Relaxed crystal structures

RuGa3 (P42/mnm), relaxed in PBE:
{"group": "P4_2/mnm", "cell": {"a": 6.53, "c": 6.785}, "sites": [["Ru", "4f", 0.159, 0.159, 0], ["Ga", "4c", 0, 0.5, 0], ["Ga", "8j", 0.3447, 0.3447, 0.265]]}

OsGa3 (P42/mnm), relaxed in PBE:
{"group": "P4_2/mnm", "cell": {"a": 6.55, "c": 6.843}, "sites": [["Os", "4f", 0.16, 0.16, 0], ["Ga", "4c", 0, 0.5, 0], ["Ga", "8j", 0.3446, 0.3446, 0.2656]]}

RuIn3 (P42/mnm), relaxed in PBE:
{"group": "P4_2/mnm", "cell": {"a": 7.088, "c": 7.363}, "sites": [["Ru", "4f", 0.155, 0.155, 0], ["In", "4c", 0, 0.5, 0], ["In", "8j", 0.344, 0.344, 0.2631]]}

OsAl3 (P42/mnm), relaxed in PBE:
{"group": "P4_2/mnm", "cell": {"a": 6.549, "c": 6.683}, "sites": [["Os", "4f", 0.1591, 0.1591, 0], ["Al", "4c", 0, 0.5, 0], ["Al", "8j", 0.3447, 0.3447, 0.2661]]}

ReGa2Sn (P42/mnm), relaxed in PBE:
{"group": "P4_2/mnm", "cell": {"a": 6.849, "c": 6.944}, "sites": [["Re", "4f", 0.1537, 0.1537, 0], ["Sn", "4c", 0, 0.5, 0], ["Ga", "8j", 0.3464, 0.3464, 0.2609]]}

OsIn2Ga (P42/mnm), relaxed in PBE:
{"group": "P4_2/mnm", "cell": {"a": 6.72, "c": 7.707}, "sites": [["Os", "4f", 0.1625, 0.1625, 0], ["Ga", "4c", 0, 0.5, 0], ["In", "8j", 0.3389, 0.3389, 0.2686]]}

OsIn3 (P42/mnm), relaxed in PBE:
{"group": "P4_2/mnm", "cell": {"a": 7.093, "c": 7.419}, "sites": [["Os", "4f", 0.1557, 0.1557, 0], ["In", "4c", 0, 0.5, 0], ["In", "8j", 0.3436, 0.3436, 0.2635]]}
